Relaxed structures: F-43m TiNiSn(110) on Fd-3m ZnAl2O4(110)

2 cells of TiNiSn(110) on 1 of ZnAl2O4(110), with [001] along [1-10]; the film is strained by −3.3% and −3.3% in the plane and +2.5% along its normal. The learned potential PET-MAD placed the film on the substrate, for up to three pairs of terminations. DFT then relaxed up to 6 Å on each side of the interface, with the rest of the substrate held and the rest of the film rigid, and the same atoms of each slab alone.

The interface (28 Al, 22 Ni, 56 O, 22 Sn, 22 Ti and 14 Zn atoms), relaxed in r2SCAN+rVV10:
164
Lattice="5.7 0 0 0 8.0611 0 0 0 57.6" pbc="T T F"
O 2.866 4.608 7.073
O 2.851 1.198 7.557
Al 2.853 3.015 7.605
Zn 2.852 5.989 8.382
O 1.526 2.832 8.831
O 4.173 2.827 8.838
O 1.37 7.19 8.828
O 4.332 7.191 8.83
Al 1.566 0.882 8.898
Al 4.135 0.881 8.903
Zn 5.697 3.913 8.963
O 0.002 0.923 9.889
Al 0.001 7.003 10.031
O 2.848 1.16 10.179
Al 2.848 3.041 10.298
O 2.85 4.896 10.336
O 0 5.151 10.337
Zn 0 1.968 11.602
O 1.558 3.135 11.643
O 4.139 3.135 11.644
Al 1.438 5.068 11.61
Al 4.261 5.068 11.61
O 1.243 6.94 11.615
O 4.456 6.94 11.615
Zn 2.85 7.971 11.681
O 2.85 4.924 12.88
O 0 5.153 12.88
Al 2.85 3.023 13.042
Al 0 7.053 13.042
O 0 0.893 13.204
O 2.85 1.122 13.204
Al 1.425 1.008 14.467
Al 4.275 1.008 14.467
O 1.587 2.908 14.467
O 4.113 2.908 14.467
Zn 0 4.03 14.467
Zn 2.85 6.046 14.467
O 1.263 7.168 14.467
O 4.437 7.168 14.467
O 0 0.893 15.73
O 2.85 1.122 15.73
Al 2.85 3.023 15.892
Al 0 7.053 15.892
O 2.85 4.924 16.054
O 0 5.153 16.054
Zn 2.85 0 17.317
Zn 0 2.015 17.317
O 1.587 3.137 17.317
O 4.113 3.137 17.317
Al 1.425 5.038 17.317
Al 4.275 5.038 17.317
O 1.263 6.939 17.317
O 4.437 6.939 17.317
O 2.85 4.924 18.58
O 0 5.153 18.58
Al 2.85 3.023 18.742
Al 0 7.053 18.742
O 0 0.893 18.904
O 2.85 1.122 18.904
Al 1.425 1.008 20.167
Al 4.275 1.008 20.167
O 1.587 2.908 20.167
O 4.113 2.908 20.167
Zn 0 4.03 20.167
Zn 2.85 6.046 20.167
O 1.263 7.168 20.167
O 4.437 7.168 20.167
O 0 0.893 21.43
O 2.85 1.122 21.43
Al 2.85 3.023 21.592
Al 0 7.053 21.592
O 2.85 4.924 21.754
O 0 5.153 21.754
Zn 0.004 2.025 23.008
O 1.581 3.143 22.99
O 4.128 3.145 22.996
Al 1.42 5.042 23.03
Al 4.284 5.045 23.028
O 1.25 6.926 23.018
O 4.455 6.926 23.016
Zn 2.854 7.986 22.955
O 2.855 4.915 24.284
Al 2.856 3.05 24.372
O 0.001 5.109 24.351
O 2.866 1.172 24.466
Al 0.004 6.994 24.547
O 0.008 0.961 24.657
Al 1.511 0.943 25.681
Al 4.211 0.945 25.711
O 1.557 2.871 25.791
O 1.337 7.243 25.76
O 4.383 7.251 25.756
O 4.146 2.846 25.859
Zn 2.866 6.137 25.851
Zn 5.688 4.112 26.099
O 2.843 1.044 27.029
Al 2.804 3.054 27.092
O 3.02 4.849 27.286
Sn 5.62 4.902 28.814
Ti 2.738 0.931 28.944
Sn 5.589 0.97 28.894
Ni 1.451 2.916 29.136
Ti 2.707 4.942 29.086
Ni 1.325 6.973 29.099
Ti 0.002 6.954 31.032
Ni 4.289 0.918 31.112
Ti 5.683 2.942 31.118
Ni 4.282 4.946 31.069
Sn 2.834 6.987 31.136
Sn 2.837 2.911 31.195
Sn 5.66 0.906 33.236
Ti 2.835 4.953 33.235
Sn 5.654 4.96 33.231
Ni 1.439 6.96 33.245
Ti 2.836 0.912 33.258
Ni 1.42 2.936 33.27
Ni 4.283 0.918 35.374
Sn 2.811 2.932 35.374
Ti 5.69 2.933 35.375
Ni 4.283 4.948 35.374
Sn 2.811 6.963 35.374
Ti 5.69 6.963 35.375
Ti 2.84 0.918 37.511
Sn 5.661 0.917 37.51
Ni 1.433 2.933 37.511
Ti 2.84 4.948 37.511
Sn 5.661 4.948 37.51
Ni 1.433 6.963 37.511
Ni 4.283 0.918 39.647
Sn 2.811 2.932 39.646
Ti 5.69 2.933 39.647
Ni 4.283 4.948 39.647
Sn 2.811 6.963 39.646
Ti 5.69 6.963 39.647
Ti 2.84 0.918 41.783
Sn 5.661 0.917 41.782
Ni 1.433 2.933 41.783
Ti 2.84 4.948 41.783
Sn 5.661 4.948 41.782
Ni 1.433 6.963 41.783
Ni 4.283 0.918 43.919
Sn 2.811 2.932 43.919
Ti 5.69 2.933 43.919
Ni 4.283 4.948 43.919
Sn 2.811 6.963 43.919
Ti 5.69 6.963 43.919
Ti 2.841 0.918 46.032
Ni 1.43 2.933 46.033
Ti 2.841 4.949 46.032
Ni 1.43 6.964 46.033
Sn 5.66 0.918 46.058
Sn 5.66 4.949 46.058
Sn 2.814 2.934 48.141
Sn 2.814 6.964 48.141
Ni 4.275 0.918 48.185
Ti 5.681 2.934 48.221
Ni 4.275 4.949 48.185
Ti 5.681 6.965 48.221
Ti 2.74 0.92 50.183
Ni 1.345 2.935 50.191
Ti 2.74 4.951 50.183
Ni 1.345 6.965 50.191
Sn 5.539 0.917 50.52
Sn 5.539 4.948 50.52

The strained slab of F-43m TiNiSn(110) alone (22 Ni, 22 Sn and 22 Ti atoms), relaxed in r2SCAN+rVV10:
66
Lattice="5.7 0 0 0 8.0611 0 0 0 35.84" pbc="T T F"
Sn 5.564 0.911 6.994
Sn 5.564 4.942 6.994
Ti 2.788 0.911 7.398
Ni 1.435 2.927 7.397
Ti 2.788 4.942 7.398
Ni 1.435 6.957 7.397
Ti 0.09 2.927 9.332
Ti 0.09 6.957 9.332
Ni 4.346 0.911 9.358
Sn 2.914 2.927 9.44
Ni 4.346 4.942 9.358
Sn 2.914 6.957 9.44
Sn 0.028 0.911 11.499
Ti 2.908 0.911 11.53
Ni 1.507 2.927 11.532
Sn 0.028 4.942 11.499
Ti 2.908 4.942 11.53
Ni 1.507 6.957 11.532
Ni 4.362 0.911 13.649
Ti 0.069 2.927 13.649
Sn 2.891 2.926 13.648
Ni 4.362 4.942 13.649
Ti 0.069 6.957 13.649
Sn 2.891 6.957 13.648
Sn 0.041 0.911 15.784
Ti 2.919 0.911 15.785
Ni 1.512 2.927 15.785
Sn 0.041 4.941 15.784
Ti 2.919 4.942 15.785
Ni 1.512 6.957 15.785
Ni 4.362 0.911 17.921
Ti 0.069 2.927 17.921
Sn 2.891 2.926 17.92
Ni 4.362 4.942 17.921
Ti 0.069 6.957 17.921
Sn 2.891 6.957 17.92
Sn 0.041 0.911 20.056
Ti 2.919 0.911 20.057
Ni 1.512 2.927 20.057
Sn 0.041 4.941 20.056
Ti 2.919 4.942 20.057
Ni 1.512 6.957 20.057
Ni 4.362 0.911 22.193
Ti 0.069 2.927 22.193
Sn 2.891 2.926 22.193
Ni 4.362 4.942 22.193
Ti 0.069 6.957 22.193
Sn 2.891 6.957 22.193
Sn 0.04 0.912 24.332
Ti 2.921 0.912 24.306
Ni 1.51 2.927 24.308
Sn 0.04 4.942 24.332
Ti 2.921 4.942 24.306
Ni 1.51 6.957 24.308
Sn 2.893 2.928 26.415
Sn 2.893 6.958 26.415
Ni 4.355 0.912 26.459
Ti 0.061 2.928 26.495
Ni 4.355 4.942 26.459
Ti 0.061 6.959 26.495
Ti 2.819 0.914 28.457
Ni 1.424 2.929 28.466
Ti 2.819 4.945 28.457
Ni 1.424 6.959 28.466
Sn 5.618 0.911 28.794
Sn 5.618 4.942 28.794
